Relaxed structures from a DFT study of interstitial H in a stack of orthorhombic Hf0.5Zr0.5O2 between W(001) electrodes

They can include metastable forms and reference structures, such as a clean host or a free molecule. Learned potentials proposed many of the starting structures, and made any amorphous part.

A periodic cell (HHf30O120W78Zr30), relaxed in r2SCAN:
259
Lattice="11.3919 0 0 0.3881 11.6729 0 0.2704 -0.4301 26.0584" pbc="T T T"
W 10.192 6.908 0.034
W 10.861 2.378 0.082
W 3.948 3.279 0.095
W 8.285 4.192 0.061
W 9.469 11.415 0.052
W 8.675 1.973 1.431
W 10.543 4.669 1.43
W 9.8 9.131 1.441
W 2.798 10.006 1.431
W 7.237 10.928 1.426
W 11.263 0.155 1.457
W 4.225 1.076 1.536
W 1.7 2.87 1.466
W 6.134 3.761 1.46
W 3.585 5.516 1.511
W 7.977 6.467 1.458
W 0.982 7.369 1.467
W 5.425 8.283 1.504
W 2.069 0.61 3.1
W 6.476 1.518 3.061
W 10.892 2.422 3.094
W 3.905 3.316 3.132
W 8.33 4.216 3.11
W 1.329 5.093 3.065
W 5.775 6.012 3.082
W 10.166 6.904 3.098
W 3.195 7.778 3.062
W 7.608 8.693 3.088
W 0.628 9.581 3.098
W 5.016 10.475 3.057
W 9.455 11.375 3.08
W 7.24 10.944 4.531
W 11.277 0.165 4.603
W 4.281 1.064 4.603
W 8.69 1.972 4.587
W 1.718 2.864 4.608
W 6.119 3.768 4.602
W 10.507 4.668 4.605
W 3.537 5.548 4.643
W 7.96 6.466 4.644
W 0.98 7.337 4.625
W 5.4 8.232 4.645
W 9.829 9.134 4.642
W 2.83 10.033 4.593
W 6.516 1.568 6.212
W 10.893 2.431 6.194
W 1.285 5.037 6.215
W 5.748 5.95 6.202
W 3.169 7.782 6.201
W 7.631 8.768 6.239
W 0.671 9.603 6.231
W 5.025 10.446 6.184
W 9.445 11.359 6.174
W 2.09 0.597 6.264
W 3.908 3.334 6.274
W 8.275 4.214 6.275
W 10.145 6.866 6.277
W 7.225 11.027 7.479
W 4.322 1.077 7.595
W 11.187 0.149 7.669
W 8.917 1.943 7.674
W 1.694 2.826 7.681
W 6.053 3.797 7.739
W 10.375 4.647 7.729
W 0.949 7.345 7.7
W 2.961 9.965 7.683
W 3.434 5.606 7.819
W 7.885 6.776 7.813
W 5.391 7.891 7.83
W 10.103 9.055 7.882
H 1.024 11.211 9.125
O 9.883 0.986 9.327
O 1.923 6.173 9.269
O 4.413 6.872 9.293
O 7.159 11.086 9.387
O 4.411 0.961 9.617
O 0.864 2.435 9.66
O 6.042 3.39 9.729
O 10.965 4.793 9.741
O 3.164 10.338 9.66
Hf 2.379 0.75 9.763
O 9.666 9.729 9.77
Hf 7.715 9.174 9.927
Hf 6.356 1.318 10.22
Hf 9.109 5.953 10.193
Hf 10.264 2.827 10.31
Hf 1.726 4.289 10.257
Hf 5.494 5.286 10.345
Hf 4.266 8.8 10.383
Hf 0.924 7.497 10.555
Hf 10.981 11.129 10.576
O 3.562 4.648 11.225
O 6.061 9.198 11.264
O 1.12 -0.067 11.416
O 2.62 2.128 11.436
O 7.913 2.225 11.411
O 10.508 6.911 11.4
O 11.781 9.271 11.415
O 7.369 5.868 11.453
O 9.37 4.33 11.555
O 2.653 8.131 11.572
O 7.454 11.45 11.641
O 4.931 6.931 11.667
O 10.395 1.336 11.818
O 8.327 8.363 11.818
O 0.449 3.548 11.917
O 1.402 5.903 11.87
O 5.243 1.383 12.071
O 3.953 10.402 12.079
O 5.738 4.164 12.242
O 9.938 10.683 12.295
Zr 0.96 1.672 12.7
Zr 4.12 2.947 12.662
Zr 7.667 3.955 12.729
Zr 6.589 7.587 12.72
Zr 2.085 9.969 12.718
Zr 8.489 0.687 12.786
Zr 11 5.209 12.84
Zr 3.305 6.294 12.761
Zr 10.11 8.698 12.767
Zr 5.773 11.033 12.751
O 5.957 9.257 13.934
O 1.064 -0.056 13.973
O 2.613 2.105 14.002
O 7.938 2.33 14.048
O 3.424 4.611 13.965
O 10.412 6.957 13.964
O 0.555 9.105 14.01
O 7.085 -0.209 14.13
O 9.467 4.472 14.051
O 5.02 6.763 14.114
O 2.557 7.315 14.418
O 11.545 2.635 14.478
O 7.058 4.99 14.533
O 7.758 7.572 14.459
O 4.632 0.24 14.573
O 9.755 0.61 14.585
O 5.239 2.914 14.612
O 0.797 5.251 14.557
O 9.506 9.543 14.619
O 3.195 9.886 14.588
Hf 2.74 0.219 15.311
Hf 6.304 1.36 15.347
Hf 9.679 2.577 15.319
Hf 1.875 3.644 15.3
Hf 5.158 4.903 15.298
Hf 8.743 6.012 15.315
Hf 0.679 7.288 15.295
Hf 4.274 8.333 15.324
Hf 7.585 9.608 15.301
Hf 11.198 10.692 15.254
O 0.929 -0.265 16.546
O 2.475 1.908 16.542
O 3.381 4.416 16.537
O 10.313 6.743 16.47
O 5.808 9.079 16.524
O 7.855 2.089 16.589
O 9.374 4.263 16.57
O 4.91 6.584 16.645
O 11.834 8.927 16.627
O 7.316 11.242 16.595
O 0.715 3.656 17.033
O 8.232 8.626 17.029
O 10.06 10.691 16.984
O 5.185 1.347 17.096
O 10.315 1.663 17.059
O 5.833 3.999 17.098
O 7.641 6.017 17.104
O 1.355 6.326 17.052
O 3.128 8.341 17.054
O 3.74 10.976 17.093
Zr 8.623 0.52 17.827
Zr 11.003 5.19 17.761
Zr 10.081 8.7 17.824
Zr 0.809 1.589 17.855
Zr 4.109 2.891 17.876
Zr 7.7 3.97 17.877
Zr 3.203 6.343 17.89
Zr 6.529 7.554 17.869
Zr 2.042 9.875 17.901
Zr 5.624 11.005 17.851
O 10.421 6.972 18.962
O 7.047 -0.151 19.101
O 1.177 -0.047 19.12
O 2.569 2.203 19.099
O 9.53 4.462 19.128
O 3.547 4.667 19.101
O 5.954 9.341 19.108
O 7.989 2.316 19.184
O 5.082 6.873 19.273
O 0.563 9.166 19.357
O 9.451 9.793 19.435
O 9.802 0.605 19.505
O 0.858 5.262 19.529
O 4.657 0.324 19.615
O 11.515 2.614 19.57
O 7.844 7.672 19.567
O 3.348 9.838 19.612
O 5.283 2.911 19.683
O 7.065 4.973 19.658
O 2.643 7.311 19.658
Hf 0.668 7.219 20.237
Hf 8.838 6.085 20.319
Hf 7.605 9.68 20.253
Hf 6.44 1.347 20.43
Hf 9.656 2.562 20.415
Hf 1.788 3.645 20.356
Hf 5.146 5.011 20.374
Hf 2.825 0.057 20.452
Hf 4.348 8.366 20.624
Hf 11.119 10.753 20.574
O 10.41 6.698 21.432
O 2.533 1.825 21.642
O 3.283 4.438 21.646
O 7.553 11.193 21.602
O 9.459 4.321 21.729
O 6.182 8.927 21.716
O 1.465 11.213 21.687
O 7.939 2.206 21.779
O 10.296 1.035 21.876
O 4.853 6.52 21.893
O 10.404 9.559 21.924
O 0.564 3.424 22.028
O 5.789 3.899 22.023
O 7.674 6.259 22.018
O 1.319 6.434 21.992
O 5.255 1.189 22.113
O 4.104 10.778 22.1
O 3.107 8.281 22.274
Zr 4.157 2.787 22.55
Zr 7.605 4.303 22.729
Zr 0.782 1.345 22.756
Zr 11.178 5.312 22.781
Zr 3.056 6.295 23.044
Zr 6.025 10.96 22.983
Zr 6.41 7.414 23.346
Zr 8.881 1.221 23.508
Zr 2.855 9.871 23.633
Zr 10.196 8.923 23.93
O 6.95 0.65 24.033
O 1.515 5.043 23.999
O 8.047 8.46 23.976
O 0.926 9.211 24.022
O 1.933 0.286 24.101
O 6.591 5.43 24.138
O 10.361 6.626 24.105
O 5.201 9.367 24.114
O 9.769 10.999 24.099
O 10.853 1.888 24.211
O 8.499 3.251 24.212
O 3.813 3.313 24.341
W 6.457 0.785 25.918
W 1.76 5.007 25.908
W 5.167 10.192 25.931
W 2.423 0.083 26.036
W 5.99 5.806 25.965
W 3.629 7.11 25.98
W 7.835 8.245 26.032
W 0.921 9.17 26.04

A periodic cell (HHf30O120W78Zr30), relaxed in r2SCAN:
259
Lattice="11.3919 0 0 0.3881 11.6729 0 0.2704 -0.4301 26.0584" pbc="T T T"
W 10.188 6.913 0.036
W 10.852 2.384 0.083
W 3.935 3.286 0.098
W 8.271 4.204 0.061
W 9.459 11.424 0.055
W 8.662 1.984 1.43
W 10.53 4.679 1.436
W 9.791 9.142 1.435
W 2.788 10.015 1.444
W 7.224 10.937 1.434
W 11.25 0.168 1.456
W 4.214 1.085 1.546
W 1.689 2.883 1.467
W 6.123 3.771 1.462
W 3.574 5.528 1.514
W 7.968 6.482 1.46
W 0.973 7.38 1.47
W 5.413 8.293 1.511
W 2.057 0.622 3.103
W 6.462 1.529 3.063
W 10.878 2.435 3.095
W 3.892 3.326 3.133
W 8.317 4.229 3.109
W 1.317 5.106 3.071
W 5.764 6.025 3.078
W 10.156 6.919 3.103
W 3.183 7.792 3.075
W 7.594 8.706 3.095
W 0.613 9.592 3.111
W 5.002 10.488 3.067
W 9.441 11.391 3.085
W 7.227 10.958 4.545
W 11.266 0.18 4.602
W 4.263 1.075 4.613
W 8.677 1.989 4.585
W 1.7 2.871 4.607
W 6.106 3.778 4.604
W 10.494 4.682 4.614
W 3.528 5.564 4.642
W 7.951 6.482 4.643
W 0.969 7.35 4.634
W 9.814 9.151 4.627
W 2.816 10.046 4.612
W 5.392 8.249 4.654
W 6.498 1.58 6.212
W 10.869 2.441 6.2
W 1.267 5.048 6.212
W 5.735 5.968 6.191
W 3.156 7.803 6.212
W 5.005 10.463 6.198
W 9.443 11.385 6.186
W 2.066 0.611 6.28
W 3.893 3.35 6.264
W 8.259 4.229 6.27
W 10.131 6.899 6.286
W 7.622 8.77 6.254
W 0.646 9.629 6.257
W 7.203 11.04 7.487
W 4.313 1.111 7.603
W 11.178 0.187 7.68
W 8.882 1.965 7.69
W 1.679 2.866 7.672
W 6.038 3.807 7.738
W 10.348 4.671 7.741
W 0.999 7.311 7.681
W 2.926 9.99 7.719
W 3.438 5.594 7.822
W 7.873 6.733 7.811
W 5.377 7.882 7.84
W 9.965 9.194 7.8
H 11.325 8.084 8.948
O 9.858 1.002 9.322
O 1.928 6.14 9.283
O 4.404 6.862 9.301
O 7.049 11.076 9.393
O 4.376 1 9.603
O 0.838 2.437 9.633
Hf 2.325 0.736 9.726
O 6.044 3.39 9.72
O 10.946 4.801 9.741
O 9.622 9.798 9.74
O 3.167 10.335 9.685
Hf 7.698 9.179 9.902
Hf 6.335 1.317 10.22
Hf 9.088 6.001 10.24
Hf 10.234 2.839 10.313
Hf 1.736 4.246 10.285
Hf 5.497 5.285 10.345
Hf 4.279 8.801 10.394
Hf 11.014 11.126 10.505
Hf 1.001 7.451 10.591
O 3.577 4.652 11.226
O 6.078 9.196 11.282
O 1.128 -0.065 11.384
O 2.587 2.182 11.415
O 7.921 2.224 11.4
O 10.559 6.901 11.408
O 11.802 9.255 11.374
O 7.354 5.853 11.465
O 9.357 4.348 11.561
O 2.678 8.113 11.608
O 7.464 11.452 11.63
O 4.946 6.93 11.67
O 10.403 1.33 11.805
O 8.359 8.298 11.756
O 0.421 3.542 11.909
O 1.427 5.88 11.905
O 5.224 1.367 12.061
O 3.963 10.391 12.088
O 5.739 4.146 12.243
O 9.958 10.666 12.275
Zr 0.952 1.67 12.69
Zr 4.117 2.939 12.656
Zr 7.666 3.94 12.735
Zr 6.605 7.584 12.715
Zr 10.131 8.697 12.74
Zr 2.085 9.976 12.701
Zr 8.514 0.669 12.767
Zr 3.338 6.281 12.784
Zr 5.787 11.023 12.752
Zr 11.001 5.202 12.853
O 5.969 9.248 13.937
O 1.067 -0.065 13.956
O 2.618 2.087 13.992
O 7.948 2.312 14.041
O 3.431 4.594 13.972
O 10.413 6.949 13.963
O 0.568 9.087 13.988
O 7.099 -0.222 14.122
O 9.473 4.457 14.057
O 5.037 6.752 14.117
O 2.573 7.292 14.44
O 7.772 7.564 14.447
O 11.553 2.627 14.474
O 7.067 4.976 14.541
O 4.643 0.227 14.575
O 9.769 0.601 14.577
O 5.249 2.902 14.611
O 0.799 5.239 14.569
O 9.517 9.534 14.603
O 3.196 9.876 14.586
Hf 11.205 10.679 15.242
Hf 2.747 0.209 15.303
Hf 6.316 1.348 15.341
Hf 9.683 2.567 15.315
Hf 1.883 3.629 15.302
Hf 5.169 4.888 15.305
Hf 8.751 6.006 15.315
Hf 0.685 7.277 15.292
Hf 4.281 8.329 15.325
Hf 7.599 9.601 15.298
O 0.934 -0.271 16.535
O 2.482 1.898 16.538
O 3.387 4.406 16.54
O 10.32 6.736 16.47
O 5.817 9.072 16.524
O 7.863 2.082 16.586
O 9.383 4.254 16.571
O 4.916 6.576 16.645
O 11.842 8.921 16.617
O 7.325 11.235 16.591
O 0.724 3.647 17.035
O 8.242 8.616 17.024
O 10.065 10.683 16.972
O 5.195 1.341 17.094
O 10.321 1.655 17.057
O 5.84 3.992 17.104
O 7.648 6.012 17.104
O 1.359 6.322 17.057
O 3.139 8.338 17.059
O 3.746 10.97 17.089
Zr 8.631 0.51 17.825
Zr 11.01 5.182 17.76
Zr 10.09 8.694 17.82
Zr 5.63 11 17.846
Zr 0.813 1.582 17.851
Zr 4.117 2.88 17.879
Zr 7.71 3.964 17.878
Zr 3.209 6.337 17.888
Zr 6.534 7.549 17.869
Zr 2.047 9.871 17.896
O 10.423 6.966 18.96
O 7.051 -0.156 19.098
O 1.177 -0.053 19.116
O 2.573 2.193 19.099
O 9.535 4.457 19.129
O 3.549 4.661 19.101
O 5.957 9.338 19.108
O 7.994 2.311 19.183
O 5.086 6.869 19.271
O 0.565 9.16 19.353
O 9.454 9.792 19.427
O 9.805 0.601 19.506
O 0.86 5.257 19.531
O 4.66 0.321 19.611
O 11.518 2.607 19.57
O 7.847 7.67 19.568
O 3.349 9.837 19.611
O 5.285 2.908 19.688
O 7.069 4.969 19.66
O 2.648 7.306 19.658
Hf 0.673 7.213 20.233
Hf 8.842 6.083 20.319
Hf 7.608 9.678 20.252
Hf 2.828 0.059 20.446
Hf 6.445 1.343 20.428
Hf 9.659 2.56 20.417
Hf 1.79 3.639 20.355
Hf 5.149 5.01 20.373
Hf 4.35 8.364 20.62
Hf 11.12 10.748 20.572
O 10.414 6.699 21.431
O 2.53 1.825 21.64
O 3.282 4.438 21.647
O 7.553 11.195 21.599
O 9.459 4.323 21.73
O 6.18 8.93 21.716
O 1.466 11.208 21.687
O 7.939 2.208 21.781
O 10.293 1.033 21.879
O 4.853 6.521 21.89
O 10.395 9.562 21.924
O 0.563 3.426 22.027
O 5.787 3.903 22.027
O 7.676 6.263 22.02
O 1.321 6.437 21.993
O 5.257 1.191 22.11
O 4.102 10.786 22.098
O 3.109 8.284 22.273
Zr 4.156 2.787 22.547
Zr 7.604 4.308 22.729
Zr 0.779 1.347 22.756
Zr 11.18 5.315 22.782
Zr 3.057 6.298 23.042
Zr 6.023 10.964 22.979
Zr 6.409 7.418 23.343
Zr 8.877 1.224 23.512
Zr 2.844 9.881 23.621
Zr 10.189 8.926 23.932
O 6.944 0.65 24.038
O 1.515 5.047 24.001
O 8.04 8.466 23.978
O 0.919 9.221 24.023
O 1.93 0.294 24.099
O 6.586 5.436 24.139
O 10.358 6.629 24.106
O 5.194 9.38 24.117
O 9.763 11.001 24.102
O 10.85 1.893 24.211
O 8.495 3.258 24.215
O 3.816 3.308 24.339
W 6.445 0.792 25.923
W 1.746 5.017 25.913
W 5.151 10.201 25.932
W 2.421 0.081 26.037
W 5.977 5.817 25.964
W 3.622 7.121 25.981
W 7.82 8.258 26.037
W 0.919 9.182 26.044

A periodic cell (HHf30O120W78Zr30), relaxed in r2SCAN:
259
Lattice="11.3919 0 0 0.3881 11.6729 0 0.2704 -0.4301 26.0584" pbc="T T T"
W 10.209 6.923 0.034
W 10.877 2.401 0.079
W 3.981 3.302 0.089
W 8.308 4.216 0.058
W 9.487 11.436 0.051
W 8.694 2 1.428
W 10.565 4.694 1.432
W 9.82 9.155 1.436
W 2.815 10.031 1.43
W 7.256 10.956 1.423
W 11.28 0.181 1.451
W 4.243 1.1 1.536
W 1.724 2.894 1.46
W 6.16 3.787 1.462
W 3.608 5.539 1.507
W 7.997 6.494 1.451
W 1.002 7.392 1.461
W 5.444 8.309 1.495
W 2.09 0.638 3.095
W 6.496 1.544 3.059
W 10.916 2.448 3.09
W 3.93 3.34 3.128
W 8.356 4.244 3.111
W 1.357 5.116 3.064
W 5.801 6.04 3.081
W 10.19 6.931 3.098
W 3.217 7.802 3.056
W 7.629 8.722 3.082
W 0.647 9.607 3.094
W 5.035 10.503 3.052
W 9.474 11.4 3.076
W 7.262 10.974 4.527
W 11.3 0.195 4.596
W 4.299 1.092 4.603
W 8.71 2.004 4.582
W 1.743 2.887 4.603
W 6.145 3.8 4.607
W 10.537 4.697 4.609
W 3.571 5.578 4.638
W 7.986 6.497 4.632
W 1.004 7.363 4.613
W 5.423 8.268 4.631
W 9.848 9.16 4.636
W 2.852 10.065 4.589
W 6.536 1.591 6.207
W 10.916 2.449 6.195
W 1.321 5.069 6.212
W 5.794 6.004 6.225
W 3.2 7.809 6.184
W 7.641 8.783 6.24
W 0.707 9.633 6.221
W 5.044 10.489 6.179
W 9.471 11.39 6.167
W 2.097 0.623 6.269
W 3.941 3.362 6.265
W 8.3 4.249 6.269
W 10.181 6.909 6.282
W 7.255 11.039 7.464
W 4.328 1.093 7.598
W 11.157 0.142 7.67
W 8.932 2.003 7.675
W 1.727 2.863 7.659
W 6.084 3.828 7.734
W 10.401 4.672 7.728
W 1.014 7.345 7.677
W 2.978 9.988 7.705
W 3.51 5.623 7.814
W 7.948 6.729 7.758
W 5.315 8.05 7.789
W 10.176 9.167 7.879
O 9.908 1.006 9.311
O 1.967 6.233 9.262
O 4.501 6.905 9.281
O 7.438 11.331 9.358
H 7.987 7.408 9.472
O 4.403 0.933 9.613
O 0.941 2.468 9.631
O 6.068 3.389 9.729
O 11.009 4.82 9.746
O 3.126 10.328 9.676
Hf 2.355 0.714 9.759
O 9.683 9.646 9.803
Hf 7.655 9.433 10.059
Hf 1.738 4.35 10.219
Hf 9.089 5.845 10.178
Hf 6.315 1.37 10.25
Hf 10.351 2.813 10.288
Hf 5.442 5.252 10.365
Hf 4.225 8.777 10.374
Hf 0.87 7.493 10.545
Hf 10.999 11.106 10.51
O 3.537 4.614 11.245
O 5.978 9.178 11.304
O 1.078 -0.093 11.371
O 7.346 5.857 11.44
O 10.431 6.901 11.37
O 11.767 9.246 11.427
O 2.629 2.026 11.483
O 7.841 2.155 11.465
O 9.36 4.258 11.531
O 2.618 8.112 11.571
O 7.418 11.272 11.638
O 4.893 6.893 11.683
O 10.381 1.35 11.809
O 0.48 3.542 11.895
O 1.366 5.909 11.85
O 8.256 8.445 11.916
O 5.251 1.343 12.098
O 3.899 10.414 12.093
O 5.72 4.112 12.239
O 9.947 10.68 12.272
Zr 0.938 1.648 12.696
Zr 4.092 2.905 12.692
Zr 7.647 3.913 12.735
Zr 6.56 7.56 12.739
Zr 2.047 9.948 12.716
Zr 8.463 0.625 12.787
Zr 10.984 5.181 12.833
Zr 3.267 6.285 12.778
Zr 10.081 8.693 12.757
Zr 5.717 10.996 12.777
O 10.391 6.939 13.946
O 1.041 -0.072 13.961
O 2.586 2.09 14.029
O 9.441 4.457 14.033
O 3.405 4.592 13.968
O 0.527 9.092 14.021
O 5.918 9.235 13.962
O 7.055 -0.218 14.133
O 7.924 2.305 14.058
O 4.988 6.746 14.126
O 2.531 7.307 14.424
O 11.521 2.633 14.463
O 7.033 4.972 14.519
O 0.782 5.239 14.538
O 7.718 7.551 14.491
O 4.608 0.226 14.595
O 9.737 0.592 14.571
O 5.216 2.896 14.621
O 9.48 9.536 14.615
O 3.167 9.871 14.599
Hf 2.712 0.205 15.318
Hf 9.66 2.559 15.311
Hf 1.853 3.631 15.305
Hf 5.136 4.891 15.304
Hf 8.722 5.994 15.309
Hf 0.647 7.28 15.29
Hf 4.254 8.325 15.334
Hf 7.564 9.591 15.307
Hf 11.177 10.677 15.257
Hf 6.29 1.345 15.355
O 3.363 4.4 16.539
O 10.292 6.729 16.461
O 5.787 9.067 16.54
O 1.297 11.394 16.545
O 2.453 1.894 16.555
O 7.839 2.076 16.595
O 9.356 4.248 16.56
O 11.813 8.912 16.633
O 7.298 11.23 16.597
O 4.89 6.57 16.652
O 10.302 1.647 17.048
O 0.692 3.645 17.031
O 1.338 6.311 17.04
O 8.215 8.62 17.036
O 10.04 10.681 16.983
O 5.172 1.337 17.107
O 5.819 3.988 17.098
O 7.624 6.005 17.1
O 3.11 8.331 17.065
O 3.722 10.968 17.102
Zr 8.609 0.511 17.832
Zr 10.988 5.182 17.757
Zr 10.062 8.695 17.831
Zr 0.789 1.58 17.862
Zr 4.096 2.879 17.881
Zr 7.686 3.96 17.877
Zr 3.182 6.334 17.892
Zr 6.516 7.542 17.873
Zr 2.027 9.866 17.906
Zr 5.607 10.996 17.857
O 10.413 6.964 18.957
O 7.035 -0.158 19.103
O 1.161 -0.054 19.124
O 2.558 2.191 19.108
O 9.519 4.456 19.123
O 3.536 4.659 19.102
O 5.94 9.334 19.118
O 7.98 2.31 19.187
O 5.072 6.867 19.276
O 0.552 9.16 19.362
O 9.443 9.794 19.439
O 9.798 0.605 19.502
O 0.853 5.259 19.52
O 4.65 0.321 19.622
O 11.507 2.615 19.573
O 7.839 7.67 19.565
O 3.337 9.837 19.617
O 5.275 2.908 19.685
O 7.058 4.97 19.659
O 2.635 7.308 19.658
Hf 0.661 7.213 20.234
Hf 8.833 6.081 20.318
Hf 7.594 9.677 20.256
Hf 6.431 1.345 20.432
Hf 9.646 2.561 20.417
Hf 1.784 3.644 20.357
Hf 5.138 5.009 20.375
Hf 2.816 0.059 20.453
Hf 4.345 8.365 20.623
Hf 11.116 10.755 20.574
O 10.407 6.697 21.43
O 2.531 1.829 21.647
O 3.28 4.439 21.646
O 7.546 11.196 21.6
O 9.456 4.323 21.726
O 6.177 8.928 21.719
O 1.459 11.218 21.689
O 7.935 2.209 21.782
O 10.293 1.042 21.876
O 4.852 6.52 21.894
O 10.401 9.563 21.927
O 0.565 3.432 22.031
O 5.785 3.901 22.025
O 7.673 6.263 22.017
O 1.319 6.434 21.988
O 5.253 1.197 22.12
O 4.102 10.787 22.102
O 3.107 8.285 22.277
Zr 4.153 2.794 22.559
Zr 7.602 4.308 22.728
Zr 0.782 1.35 22.757
Zr 11.178 5.317 22.783
Zr 3.056 6.3 23.044
Zr 6.024 10.971 22.985
Zr 6.414 7.421 23.346
Zr 8.885 1.234 23.511
Zr 2.862 9.877 23.635
Zr 10.201 8.936 23.932
O 6.956 0.658 24.032
O 1.517 5.054 24.002
O 8.05 8.473 23.971
O 0.931 9.222 24.022
O 1.941 0.299 24.099
O 6.598 5.439 24.138
O 10.372 6.641 24.105
O 5.202 9.379 24.118
O 9.784 11.015 24.099
O 10.858 1.903 24.211
O 8.509 3.267 24.212
O 3.827 3.357 24.343
W 6.467 0.817 25.916
W 1.774 5.024 25.912
W 5.179 10.212 25.932
W 2.436 0.102 26.032
W 6.006 5.824 25.967
W 3.64 7.129 25.975
W 7.848 8.271 26.028
W 0.938 9.19 26.039
